Relaxed structures from a DFT study of these cases:
- a 2-atom Au cluster on Ta(110)
- a single Au adatom on Ta(110)
- a 3-atom Au cluster on Ta(110)
- a 4-atom Au cluster on Ta(110)
- a 5-atom Au cluster on Ta(110)
- a 6-atom Au cluster on Ta(110)

They can include metastable forms and reference structures, such as a clean host or a free molecule. Learned potentials proposed many of the starting structures, and made any amorphous part.

A slab (Au5Ta96), relaxed in r2SCAN+rVV10 with the first 48 atoms held:
101
Lattice="11.4114 -8.0691 0 7.6076 10.7588 0 0 0 25.5" pbc="T T F"
Ta 7.608 -5.379 2
Ta 10.46 -5.379 2
Ta 3.804 -2.69 2
Ta 6.657 -2.69 2
Ta 9.51 -2.69 2
Ta 12.362 -2.69 2
Ta 0 0 2
Ta 2.853 0 2
Ta 5.706 0 2
Ta 8.559 0 2
Ta 11.411 0 2
Ta 14.264 0 2
Ta 1.902 2.69 2
Ta 4.755 2.69 2
Ta 7.608 2.69 2
Ta 10.46 2.69 2
Ta 13.313 2.69 2
Ta 16.166 2.69 2
Ta 3.804 5.379 2
Ta 6.657 5.379 2
Ta 9.51 5.379 2
Ta 12.362 5.379 2
Ta 5.706 8.069 2
Ta 8.559 8.069 2
Ta 9.51 -6.724 4.329
Ta 5.706 -4.035 4.329
Ta 8.559 -4.035 4.329
Ta 11.411 -4.035 4.329
Ta 1.902 -1.345 4.329
Ta 4.755 -1.345 4.329
Ta 7.608 -1.345 4.329
Ta 10.46 -1.345 4.329
Ta 13.313 -1.345 4.329
Ta 0.951 1.345 4.329
Ta 3.804 1.345 4.329
Ta 6.657 1.345 4.329
Ta 9.51 1.345 4.329
Ta 12.362 1.345 4.329
Ta 15.215 1.345 4.329
Ta 2.853 4.035 4.329
Ta 5.706 4.035 4.329
Ta 8.559 4.035 4.329
Ta 11.411 4.035 4.329
Ta 14.264 4.035 4.329
Ta 4.755 6.724 4.329
Ta 7.608 6.724 4.329
Ta 10.46 6.724 4.329
Ta 6.657 9.414 4.329
Ta 7.618 -5.375 6.637
Ta 10.464 -5.373 6.643
Ta 6.66 -2.686 6.646
Ta 9.513 -2.681 6.648
Ta 2.839 -0.017 6.616
Ta 5.683 -0.015 6.639
Ta 8.543 -0.01 6.631
Ta 16.164 2.684 6.641
Ta 6.669 5.391 6.625
Ta 9.528 5.387 6.623
Ta 12.388 5.394 6.595
Ta 11.402 8.05 6.601
Ta 5.702 8.062 6.641
Ta 8.556 8.062 6.632
Ta 7.606 10.757 6.637
Ta 13.314 -5.372 6.658
Ta 12.363 -2.681 6.659
Ta 11.405 0 6.662
Ta 14.259 -0.002 6.654
Ta 4.758 2.69 6.695
Ta 7.618 2.709 6.662
Ta 10.458 2.684 6.683
Ta 13.31 2.687 6.658
Ta 3.804 5.379 6.661
Ta 12.341 -6.719 8.885
Ta 8.572 -4.03 8.88
Ta 11.41 -4.027 8.882
Ta 4.707 -1.435 8.884
Ta 7.587 -1.336 8.934
Ta 10.457 -1.341 8.905
Ta 13.314 -1.33 8.895
Ta 16.156 -1.336 8.893
Ta 3.718 1.259 8.918
Ta 9.421 1.276 8.943
Ta 15.214 1.337 8.883
Ta 6.594 1.359 8.906
Ta 12.332 1.359 8.935
Ta 2.883 4.016 8.941
Ta 14.306 4.035 8.884
Ta 17.119 4.03 8.869
Ta 5.772 4.122 8.938
Ta 8.656 4.087 8.94
Ta 11.521 4.127 8.882
Ta 7.605 6.72 8.879
Ta 10.471 6.728 8.879
Ta 13.332 6.696 8.881
Ta 6.658 9.409 8.864
Ta 9.493 9.411 8.873
Au 10.598 2.659 10.919
Au 5.897 -0.212 10.972
Au 7.632 2.677 11.018
Au 4.541 2.816 10.96
Au 5.993 1.662 12.95

A slab (Au5Ta96), relaxed in r2SCAN+rVV10 with the first 48 atoms held:
101
Lattice="11.4114 -8.0691 0 7.6076 10.7588 0 0 0 25.5" pbc="T T F"
Ta 7.608 -5.379 2
Ta 10.46 -5.379 2
Ta 3.804 -2.69 2
Ta 6.657 -2.69 2
Ta 9.51 -2.69 2
Ta 12.362 -2.69 2
Ta 0 0 2
Ta 2.853 0 2
Ta 5.706 0 2
Ta 8.559 0 2
Ta 11.411 0 2
Ta 14.264 0 2
Ta 1.902 2.69 2
Ta 4.755 2.69 2
Ta 7.608 2.69 2
Ta 10.46 2.69 2
Ta 13.313 2.69 2
Ta 16.166 2.69 2
Ta 3.804 5.379 2
Ta 6.657 5.379 2
Ta 9.51 5.379 2
Ta 12.362 5.379 2
Ta 5.706 8.069 2
Ta 8.559 8.069 2
Ta 9.51 -6.724 4.329
Ta 5.706 -4.035 4.329
Ta 8.559 -4.035 4.329
Ta 11.411 -4.035 4.329
Ta 1.902 -1.345 4.329
Ta 4.755 -1.345 4.329
Ta 7.608 -1.345 4.329
Ta 10.46 -1.345 4.329
Ta 13.313 -1.345 4.329
Ta 0.951 1.345 4.329
Ta 3.804 1.345 4.329
Ta 6.657 1.345 4.329
Ta 9.51 1.345 4.329
Ta 12.362 1.345 4.329
Ta 15.215 1.345 4.329
Ta 2.853 4.035 4.329
Ta 5.706 4.035 4.329
Ta 8.559 4.035 4.329
Ta 11.411 4.035 4.329
Ta 14.264 4.035 4.329
Ta 4.755 6.724 4.329
Ta 7.608 6.724 4.329
Ta 10.46 6.724 4.329
Ta 6.657 9.414 4.329
Ta 7.626 -5.365 6.634
Ta 10.479 -5.362 6.637
Ta 6.657 -2.692 6.64
Ta 9.51 -2.691 6.64
Ta 12.37 -2.688 6.58
Ta 2.851 -0.002 6.647
Ta 5.706 -0.003 6.64
Ta 8.559 -0.004 6.644
Ta 11.4 -0.015 6.619
Ta 14.25 -0.011 6.645
Ta 1.905 2.687 6.644
Ta 4.753 2.69 6.65
Ta 7.609 2.692 6.649
Ta 16.157 2.683 6.613
Ta 3.808 5.379 6.646
Ta 6.659 5.385 6.65
Ta 11.411 -8.063 6.666
Ta 10.46 2.692 6.651
Ta 13.31 2.687 6.682
Ta 9.508 5.382 6.656
Ta 12.364 5.38 6.663
Ta 5.706 8.065 6.656
Ta 8.555 8.071 6.659
Ta 11.41 8.067 6.651
Ta 12.37 -6.695 8.933
Ta 5.712 -4.015 8.894
Ta 8.583 -4.034 8.929
Ta 11.486 -3.951 8.883
Ta 7.603 -1.361 8.883
Ta 13.283 -1.427 8.895
Ta 1.907 -1.331 8.889
Ta 4.761 -1.344 8.874
Ta 10.437 -1.332 8.883
Ta 16.152 -1.348 8.934
Ta 3.794 1.333 8.884
Ta 6.659 1.338 8.869
Ta 12.297 1.271 8.921
Ta 18.061 1.34 8.943
Ta 9.496 1.355 8.887
Ta 15.186 1.36 8.903
Ta 2.881 4.004 8.897
Ta 5.714 4.038 8.884
Ta 8.556 4.038 8.888
Ta 11.436 4.008 8.942
Ta 17.125 4.011 8.883
Ta 14.299 4.117 8.922
Ta 7.599 6.724 8.894
Ta 10.458 6.722 8.881
Au 10.463 -5.349 10.925
Au 14.456 -0.169 10.974
Au 16.409 2.521 11.012
Au 13.113 2.828 10.967
Au 14.633 1.742 12.926

A slab (Au5Ta96), relaxed in RPBE with the first 48 atoms held:
101
Lattice="11.5673 -8.1793 0 7.7115 10.9058 0 0 0 25.8483" pbc="T T F"
Ta 7.712 -5.453 2.027
Ta 10.603 -5.452 2.027
Ta 3.856 -2.727 2.027
Ta 6.748 -2.727 2.027
Ta 9.64 -2.727 2.027
Ta 12.531 -2.727 2.027
Ta 0 0 2.027
Ta 2.892 0 2.027
Ta 5.784 0 2.027
Ta 8.676 0 2.027
Ta 11.567 0 2.027
Ta 14.459 0 2.027
Ta 1.928 2.727 2.027
Ta 4.82 2.727 2.027
Ta 7.712 2.727 2.027
Ta 10.603 2.727 2.027
Ta 13.495 2.727 2.027
Ta 16.387 2.727 2.027
Ta 3.856 5.452 2.027
Ta 6.748 5.452 2.027
Ta 9.64 5.452 2.027
Ta 12.531 5.452 2.027
Ta 5.784 8.179 2.027
Ta 8.676 8.179 2.027
Ta 9.64 -6.816 4.388
Ta 5.784 -4.09 4.388
Ta 8.676 -4.09 4.388
Ta 11.567 -4.09 4.388
Ta 1.928 -1.363 4.388
Ta 4.82 -1.363 4.388
Ta 7.712 -1.363 4.388
Ta 10.603 -1.363 4.388
Ta 13.495 -1.363 4.388
Ta 0.964 1.363 4.388
Ta 3.856 1.363 4.388
Ta 6.748 1.363 4.388
Ta 9.64 1.363 4.388
Ta 12.531 1.363 4.388
Ta 15.423 1.363 4.388
Ta 2.892 4.09 4.388
Ta 5.784 4.09 4.388
Ta 8.676 4.09 4.388
Ta 11.567 4.09 4.388
Ta 14.459 4.09 4.388
Ta 4.82 6.816 4.388
Ta 7.712 6.816 4.388
Ta 10.603 6.816 4.388
Ta 6.748 9.542 4.388
Ta 10.601 -5.466 6.738
Ta 13.51 -5.419 6.693
Ta 9.625 -2.761 6.693
Ta 3.853 -2.699 6.705
Ta 6.738 -2.732 6.722
Ta 12.534 -2.714 6.738
Ta 2.895 0.03 6.704
Ta 5.784 0 6.722
Ta 8.673 -0.03 6.704
Ta 14.463 0.008 6.747
Ta 4.83 2.732 6.722
Ta 7.715 2.699 6.705
Ta 13.504 2.748 6.725
Ta 16.383 2.719 6.747
Ta 6.748 5.428 6.712
Ta 15.415 5.444 6.734
Ta 3.864 5.461 6.734
Ta 12.531 5.478 6.712
Ta 5.775 8.158 6.725
Ta 11.575 0.009 6.777
Ta 10.61 2.728 6.798
Ta 9.639 5.453 6.803
Ta 8.669 8.178 6.798
Ta 7.704 10.897 6.777
Ta 12.58 -6.695 8.999
Ta 8.667 -4.1 8.982
Ta 11.568 -4.09 8.997
Ta 10.556 -1.485 8.998
Ta 4.81 -1.362 8.985
Ta 7.706 -1.371 8.979
Ta 13.485 -1.34 9.034
Ta 1.958 -1.211 9.046
Ta 9.61 1.212 9.046
Ta 3.861 1.37 8.979
Ta 6.758 1.362 8.985
Ta 15.423 1.363 9.02
Ta 2.9 4.1 8.981
Ta 5.798 4.087 8.991
Ta 14.461 4.09 9.007
Ta 17.361 4.067 9.034
Ta 4.817 6.815 9.006
Ta 13.481 6.818 8.991
Ta 12.569 1.478 9.06
Ta 8.649 3.923 9.062
Ta 11.597 4.239 9.061
Ta 7.682 6.667 9.06
Ta 10.63 6.983 9.062
Ta 6.71 9.428 9.06
Au 11.419 -8.016 11.099
Au 11.715 -0.163 11.099
Au 10.659 2.687 11.138
Au 9.639 5.453 11.142
Au 8.62 8.219 11.137

A slab (Au5Ta96), relaxed in PBEsol with the first 48 atoms held:
101
Lattice="11.3674 -8.038 0 7.5783 10.7173 0 0 0 25.4016" pbc="T T F"
Ta 7.579 -5.358 1.992
Ta 10.42 -5.358 1.992
Ta 3.789 -2.68 1.992
Ta 6.631 -2.68 1.992
Ta 9.473 -2.68 1.992
Ta 12.314 -2.68 1.992
Ta 0 0 1.992
Ta 2.842 0 1.992
Ta 5.684 0 1.992
Ta 8.526 0 1.992
Ta 11.367 0 1.992
Ta 14.209 0 1.992
Ta 1.895 2.68 1.992
Ta 4.737 2.68 1.992
Ta 7.579 2.68 1.992
Ta 10.42 2.68 1.992
Ta 13.262 2.68 1.992
Ta 16.104 2.68 1.992
Ta 3.789 5.358 1.992
Ta 6.631 5.358 1.992
Ta 9.473 5.358 1.992
Ta 12.314 5.358 1.992
Ta 5.684 8.038 1.992
Ta 8.526 8.038 1.992
Ta 9.473 -6.698 4.312
Ta 5.684 -4.019 4.312
Ta 8.526 -4.019 4.312
Ta 11.367 -4.019 4.312
Ta 1.895 -1.34 4.312
Ta 4.737 -1.34 4.312
Ta 7.579 -1.34 4.312
Ta 10.42 -1.34 4.312
Ta 13.262 -1.34 4.312
Ta 0.947 1.34 4.312
Ta 3.789 1.34 4.312
Ta 6.631 1.34 4.312
Ta 9.473 1.34 4.312
Ta 12.314 1.34 4.312
Ta 15.156 1.34 4.312
Ta 2.842 4.019 4.312
Ta 5.684 4.019 4.312
Ta 8.526 4.019 4.312
Ta 11.367 4.019 4.312
Ta 14.209 4.019 4.312
Ta 4.737 6.698 4.312
Ta 7.579 6.698 4.312
Ta 10.42 6.698 4.312
Ta 6.631 9.378 4.312
Ta 10.419 -5.373 6.619
Ta 13.278 -5.322 6.572
Ta 3.789 -2.651 6.585
Ta 6.622 -2.686 6.603
Ta 9.457 -2.717 6.572
Ta 12.316 -2.665 6.619
Ta 2.847 0.03 6.583
Ta 5.684 0 6.603
Ta 8.521 -0.031 6.583
Ta 14.211 0.011 6.629
Ta 4.746 2.686 6.603
Ta 7.579 2.651 6.585
Ta 13.277 2.706 6.601
Ta 16.103 2.668 6.629
Ta 6.627 5.33 6.591
Ta 15.151 5.348 6.614
Ta 3.795 5.369 6.614
Ta 12.319 5.387 6.591
Ta 5.67 8.011 6.601
Ta 11.375 0.009 6.657
Ta 10.429 2.682 6.679
Ta 9.473 5.359 6.684
Ta 8.517 8.035 6.679
Ta 7.571 10.708 6.657
Ta 12.37 -6.563 8.843
Ta 5.677 -4.015 8.849
Ta 8.517 -4.038 8.834
Ta 14.218 -4 8.834
Ta 10.366 -1.476 8.842
Ta 4.732 -1.337 8.842
Ta 7.567 -1.348 8.832
Ta 3.802 1.348 8.832
Ta 6.636 1.337 8.842
Ta 5.692 4.015 8.849
Ta 11.368 -4.019 8.85
Ta 13.232 -1.304 8.891
Ta 16.088 -1.343 8.862
Ta 1.924 -1.178 8.893
Ta 9.444 1.177 8.893
Ta 15.157 1.34 8.881
Ta 12.364 1.471 8.898
Ta 8.496 3.842 8.908
Ta 14.225 4.022 8.863
Ta 17.082 3.983 8.89
Ta 11.406 4.181 8.903
Ta 7.541 6.535 8.903
Ta 10.45 6.875 8.908
Ta 6.583 9.246 8.898
Au 11.335 -7.972 10.858
Au 11.399 -0.065 10.858
Au 10.433 2.683 10.914
Au 9.472 5.359 10.918
Au 8.512 8.035 10.914

A slab (Au5Ta96), relaxed in RPBE with the first 48 atoms held:
101
Lattice="11.5673 -8.1793 0 7.7115 10.9058 0 0 0 25.8483" pbc="T T F"
Ta 7.712 -5.453 2.027
Ta 10.603 -5.452 2.027
Ta 3.856 -2.727 2.027
Ta 6.748 -2.727 2.027
Ta 9.64 -2.727 2.027
Ta 12.531 -2.727 2.027
Ta 0 0 2.027
Ta 2.892 0 2.027
Ta 5.784 0 2.027
Ta 8.676 0 2.027
Ta 11.567 0 2.027
Ta 14.459 0 2.027
Ta 1.928 2.727 2.027
Ta 4.82 2.727 2.027
Ta 7.712 2.727 2.027
Ta 10.603 2.727 2.027
Ta 13.495 2.727 2.027
Ta 16.387 2.727 2.027
Ta 3.856 5.452 2.027
Ta 6.748 5.452 2.027
Ta 9.64 5.452 2.027
Ta 12.531 5.452 2.027
Ta 5.784 8.179 2.027
Ta 8.676 8.179 2.027
Ta 9.64 -6.816 4.388
Ta 5.784 -4.09 4.388
Ta 8.676 -4.09 4.388
Ta 11.567 -4.09 4.388
Ta 1.928 -1.363 4.388
Ta 4.82 -1.363 4.388
Ta 7.712 -1.363 4.388
Ta 10.603 -1.363 4.388
Ta 13.495 -1.363 4.388
Ta 0.964 1.363 4.388
Ta 3.856 1.363 4.388
Ta 6.748 1.363 4.388
Ta 9.64 1.363 4.388
Ta 12.531 1.363 4.388
Ta 15.423 1.363 4.388
Ta 2.892 4.09 4.388
Ta 5.784 4.09 4.388
Ta 8.676 4.09 4.388
Ta 11.567 4.09 4.388
Ta 14.459 4.09 4.388
Ta 4.82 6.816 4.388
Ta 7.712 6.816 4.388
Ta 10.603 6.816 4.388
Ta 6.748 9.542 4.388
Ta 7.721 -5.448 6.727
Ta 10.607 -5.447 6.732
Ta 13.498 -5.446 6.748
Ta 6.75 -2.721 6.737
Ta 9.641 -2.717 6.738
Ta 12.532 -2.717 6.747
Ta 2.88 -0.016 6.708
Ta 5.762 -0.013 6.733
Ta 8.659 -0.007 6.728
Ta 14.454 -0.002 6.742
Ta 13.49 2.724 6.747
Ta 16.385 2.72 6.731
Ta 3.857 5.449 6.749
Ta 6.761 5.46 6.718
Ta 9.657 5.458 6.715
Ta 12.555 5.467 6.686
Ta 5.781 8.171 6.73
Ta 8.674 8.171 6.723
Ta 11.558 8.162 6.693
Ta 7.71 10.904 6.727
Ta 11.56 0.003 6.752
Ta 4.827 2.725 6.788
Ta 7.721 2.745 6.759
Ta 10.598 2.721 6.775
Ta 12.511 -6.812 8.991
Ta 8.686 -4.085 8.986
Ta 11.566 -4.081 8.985
Ta 4.779 -1.44 9.004
Ta 7.691 -1.354 9.044
Ta 10.593 -1.354 9.006
Ta 16.38 -1.359 8.997
Ta 13.495 -1.349 8.996
Ta 3.776 1.288 9.035
Ta 6.688 1.373 9.037
Ta 12.506 1.375 9.043
Ta 15.422 1.354 8.989
Ta 2.921 4.073 9.048
Ta 14.499 4.089 8.991
Ta 17.353 4.084 8.978
Ta 11.667 4.177 8.998
Ta 7.71 6.806 8.984
Ta 10.612 6.819 8.982
Ta 13.509 6.787 8.985
Ta 6.749 9.538 8.973
Ta 9.628 9.542 8.978
Ta 9.556 1.308 9.068
Ta 8.766 4.134 9.064
Ta 5.846 4.164 9.06
Au 10.826 2.655 11.105
Au 4.547 2.886 11.143
Au 6.005 -0.234 11.157
Au 7.725 2.712 11.198
Au 6.025 1.704 13.193

A slab (Au5Ta96), relaxed in PBEsol with the first 48 atoms held:
101
Lattice="11.3674 -8.038 0 7.5783 10.7173 0 0 0 25.4016" pbc="T T F"
Ta 7.579 -5.358 1.992
Ta 10.42 -5.358 1.992
Ta 3.789 -2.68 1.992
Ta 6.631 -2.68 1.992
Ta 9.473 -2.68 1.992
Ta 12.314 -2.68 1.992
Ta 0 0 1.992
Ta 2.842 0 1.992
Ta 5.684 0 1.992
Ta 8.526 0 1.992
Ta 11.367 0 1.992
Ta 14.209 0 1.992
Ta 1.895 2.68 1.992
Ta 4.737 2.68 1.992
Ta 7.579 2.68 1.992
Ta 10.42 2.68 1.992
Ta 13.262 2.68 1.992
Ta 16.104 2.68 1.992
Ta 3.789 5.358 1.992
Ta 6.631 5.358 1.992
Ta 9.473 5.358 1.992
Ta 12.314 5.358 1.992
Ta 5.684 8.038 1.992
Ta 8.526 8.038 1.992
Ta 9.473 -6.698 4.312
Ta 5.684 -4.019 4.312
Ta 8.526 -4.019 4.312
Ta 11.367 -4.019 4.312
Ta 1.895 -1.34 4.312
Ta 4.737 -1.34 4.312
Ta 7.579 -1.34 4.312
Ta 10.42 -1.34 4.312
Ta 13.262 -1.34 4.312
Ta 0.947 1.34 4.312
Ta 3.789 1.34 4.312
Ta 6.631 1.34 4.312
Ta 9.473 1.34 4.312
Ta 12.314 1.34 4.312
Ta 15.156 1.34 4.312
Ta 2.842 4.019 4.312
Ta 5.684 4.019 4.312
Ta 8.526 4.019 4.312
Ta 11.367 4.019 4.312
Ta 14.209 4.019 4.312
Ta 4.737 6.698 4.312
Ta 7.579 6.698 4.312
Ta 10.42 6.698 4.312
Ta 6.631 9.378 4.312
Ta 7.589 -5.354 6.61
Ta 10.425 -5.352 6.616
Ta 13.265 -5.35 6.632
Ta 6.635 -2.674 6.617
Ta 9.477 -2.671 6.621
Ta 12.316 -2.671 6.632
Ta 2.828 -0.017 6.589
Ta 5.661 -0.013 6.611
Ta 8.51 -0.011 6.604
Ta 11.361 0.001 6.636
Ta 14.202 -0.002 6.628
Ta 7.589 2.7 6.634
Ta 13.257 2.675 6.63
Ta 16.101 2.674 6.615
Ta 18.943 2.678 6.609
Ta 3.789 5.356 6.634
Ta 6.644 5.37 6.597
Ta 9.49 5.364 6.596
Ta 12.341 5.373 6.567
Ta 5.678 8.032 6.613
Ta 8.522 8.031 6.603
Ta 11.357 8.019 6.572
Ta 4.74 2.68 6.667
Ta 10.417 2.672 6.655
Ta 9.475 -6.701 8.831
Ta 12.296 -6.693 8.844
Ta 8.54 -4.013 8.84
Ta 11.373 -4.011 8.842
Ta 4.69 -1.423 8.844
Ta 15.151 1.332 8.845
Ta 14.248 4.019 8.843
Ta 11.474 4.107 8.84
Ta 7.576 6.695 8.836
Ta 10.431 6.699 8.835
Ta 13.283 6.677 8.838
Ta 6.629 9.375 8.825
Ta 9.455 9.372 8.83
Ta 7.554 -1.331 8.898
Ta 10.414 -1.335 8.862
Ta 13.262 -1.328 8.855
Ta 16.093 -1.331 8.853
Ta 3.707 1.254 8.883
Ta 9.383 1.268 8.907
Ta 6.566 1.359 8.867
Ta 12.281 1.356 8.904
Ta 2.882 3.994 8.91
Ta 5.753 4.106 8.902
Ta 8.617 4.066 8.911
Au 5.857 -0.189 10.931
Au 10.527 2.672 10.874
Au 4.556 2.788 10.923
Au 7.607 2.647 10.987
Au 5.982 1.649 12.922

A slab (Au6Ta96), relaxed in r2SCAN+rVV10 with the first 48 atoms held:
102
Lattice="11.4114 -8.0691 0 7.6076 10.7588 0 0 0 25.5" pbc="T T F"
Ta 7.608 -5.379 2
Ta 10.46 -5.379 2
Ta 3.804 -2.69 2
Ta 6.657 -2.69 2
Ta 9.51 -2.69 2
Ta 12.362 -2.69 2
Ta 0 0 2
Ta 2.853 0 2
Ta 5.706 0 2
Ta 8.559 0 2
Ta 11.411 0 2
Ta 14.264 0 2
Ta 1.902 2.69 2
Ta 4.755 2.69 2
Ta 7.608 2.69 2
Ta 10.46 2.69 2
Ta 13.313 2.69 2
Ta 16.166 2.69 2
Ta 3.804 5.379 2
Ta 6.657 5.379 2
Ta 9.51 5.379 2
Ta 12.362 5.379 2
Ta 5.706 8.069 2
Ta 8.559 8.069 2
Ta 9.51 -6.724 4.329
Ta 5.706 -4.035 4.329
Ta 8.559 -4.035 4.329
Ta 11.411 -4.035 4.329
Ta 1.902 -1.345 4.329
Ta 4.755 -1.345 4.329
Ta 7.608 -1.345 4.329
Ta 10.46 -1.345 4.329
Ta 13.313 -1.345 4.329
Ta 0.951 1.345 4.329
Ta 3.804 1.345 4.329
Ta 6.657 1.345 4.329
Ta 9.51 1.345 4.329
Ta 12.362 1.345 4.329
Ta 15.215 1.345 4.329
Ta 2.853 4.035 4.329
Ta 5.706 4.035 4.329
Ta 8.559 4.035 4.329
Ta 11.411 4.035 4.329
Ta 14.264 4.035 4.329
Ta 4.755 6.724 4.329
Ta 7.608 6.724 4.329
Ta 10.46 6.724 4.329
Ta 6.657 9.414 4.329
Ta 7.636 -5.359 6.617
Ta 10.491 -5.354 6.61
Ta 6.658 -2.687 6.634
Ta 9.514 -2.681 6.634
Ta 2.824 -0.02 6.617
Ta 5.677 -0.014 6.614
Ta 8.53 -0.014 6.614
Ta 11.384 -0.024 6.622
Ta 14.24 -0.022 6.623
Ta 18.988 2.665 6.61
Ta 3.828 5.402 6.623
Ta 6.684 5.403 6.622
Ta 9.539 5.394 6.614
Ta 12.391 5.394 6.614
Ta 8.554 8.06 6.634
Ta 11.41 8.066 6.634
Ta 12.372 -2.686 6.651
Ta 17.107 -0.004 6.651
Ta 1.917 2.697 6.679
Ta 4.757 2.698 6.7
Ta 7.606 2.695 6.712
Ta 10.462 2.685 6.712
Ta 13.312 2.681 6.7
Ta 16.151 2.683 6.679
Ta 9.582 -6.619 8.889
Ta 11.458 -4.053 8.926
Ta 5.707 -4.037 8.88
Ta 8.573 -4.005 8.883
Ta 10.454 -1.36 8.897
Ta 4.753 -1.342 8.88
Ta 7.604 -1.341 8.884
Ta 13.305 -1.35 8.911
Ta 0.879 1.239 8.889
Ta 3.67 1.264 8.932
Ta 6.498 1.255 8.947
Ta 9.35 1.253 8.94
Ta 12.218 1.253 8.941
Ta 15.094 1.26 8.928
Ta 18.022 1.364 8.926
Ta 2.975 4.12 8.928
Ta 5.85 4.126 8.941
Ta 8.718 4.127 8.94
Ta 11.571 4.124 8.946
Ta 14.399 4.116 8.932
Ta 4.763 6.729 8.911
Ta 7.614 6.74 8.897
Ta 10.464 6.721 8.884
Ta 9.495 9.384 8.883
Au 13.248 -5.349 10.907
Au 16.231 2.66 10.907
Au 4.765 2.701 10.961
Au 7.616 2.694 10.961
Au 10.452 2.686 10.961
Au 13.303 2.678 10.961

A slab (Au6Ta96), relaxed in r2SCAN+rVV10 with the first 48 atoms held:
102
Lattice="11.4114 -8.0691 0 7.6076 10.7588 0 0 0 25.5" pbc="T T F"
Ta 7.608 -5.379 2
Ta 10.46 -5.379 2
Ta 3.804 -2.69 2
Ta 6.657 -2.69 2
Ta 9.51 -2.69 2
Ta 12.362 -2.69 2
Ta 0 0 2
Ta 2.853 0 2
Ta 5.706 0 2
Ta 8.559 0 2
Ta 11.411 0 2
Ta 14.264 0 2
Ta 1.902 2.69 2
Ta 4.755 2.69 2
Ta 7.608 2.69 2
Ta 10.46 2.69 2
Ta 13.313 2.69 2
Ta 16.166 2.69 2
Ta 3.804 5.379 2
Ta 6.657 5.379 2
Ta 9.51 5.379 2
Ta 12.362 5.379 2
Ta 5.706 8.069 2
Ta 8.559 8.069 2
Ta 9.51 -6.724 4.329
Ta 5.706 -4.035 4.329
Ta 8.559 -4.035 4.329
Ta 11.411 -4.035 4.329
Ta 1.902 -1.345 4.329
Ta 4.755 -1.345 4.329
Ta 7.608 -1.345 4.329
Ta 10.46 -1.345 4.329
Ta 13.313 -1.345 4.329
Ta 0.951 1.345 4.329
Ta 3.804 1.345 4.329
Ta 6.657 1.345 4.329
Ta 9.51 1.345 4.329
Ta 12.362 1.345 4.329
Ta 15.215 1.345 4.329
Ta 2.853 4.035 4.329
Ta 5.706 4.035 4.329
Ta 8.559 4.035 4.329
Ta 11.411 4.035 4.329
Ta 14.264 4.035 4.329
Ta 4.755 6.724 4.329
Ta 7.608 6.724 4.329
Ta 10.46 6.724 4.329
Ta 6.657 9.414 4.329
Ta 10.463 -5.386 6.627
Ta 13.314 -5.372 6.641
Ta 3.815 -2.665 6.592
Ta 6.665 -2.694 6.61
Ta 9.504 -2.71 6.604
Ta 2.845 0.008 6.624
Ta 5.696 -0.017 6.599
Ta 8.556 -0.015 6.637
Ta 4.748 2.682 6.622
Ta 13.316 2.699 6.631
Ta 16.159 2.68 6.647
Ta 19.014 2.689 6.633
Ta 12.371 5.399 6.613
Ta 15.217 5.373 6.634
Ta 8.562 8.083 6.622
Ta 12.369 -2.68 6.668
Ta 15.217 -2.683 6.667
Ta 11.418 0.008 6.694
Ta 14.263 0 6.666
Ta 17.109 -0.008 6.667
Ta 7.603 2.677 6.662
Ta 10.455 2.686 6.708
Ta 6.655 5.378 6.698
Ta 9.516 5.388 6.662
Ta 9.514 -6.724 8.868
Ta 12.358 -6.725 8.872
Ta 11.416 -4.074 8.878
Ta 5.739 -4.021 8.862
Ta 8.57 -4.041 8.868
Ta 14.252 -4.022 8.903
Ta 7.598 -1.388 8.877
Ta 10.415 -1.444 8.887
Ta 1.885 -1.312 8.875
Ta 4.749 -1.344 8.858
Ta 13.312 -1.306 8.948
Ta 3.775 1.347 8.87
Ta 6.6 1.251 8.883
Ta 15.209 1.334 8.904
Ta 18.055 1.364 8.889
Ta 5.665 3.942 8.941
Ta 8.591 4.003 8.932
Ta 14.273 4.029 8.88
Ta 11.458 4.152 8.927
Ta 7.673 6.8 8.932
Ta 10.528 6.836 8.876
Ta 9.457 1.254 8.963
Ta 12.363 1.475 8.961
Ta 4.766 6.696 8.964
Au 11.56 -0.165 10.945
Au 7.395 2.699 10.987
Au 10.555 2.675 11.02
Au 6.398 5.57 10.99
Au 9.449 5.568 10.973
Au 8.933 3.768 12.955
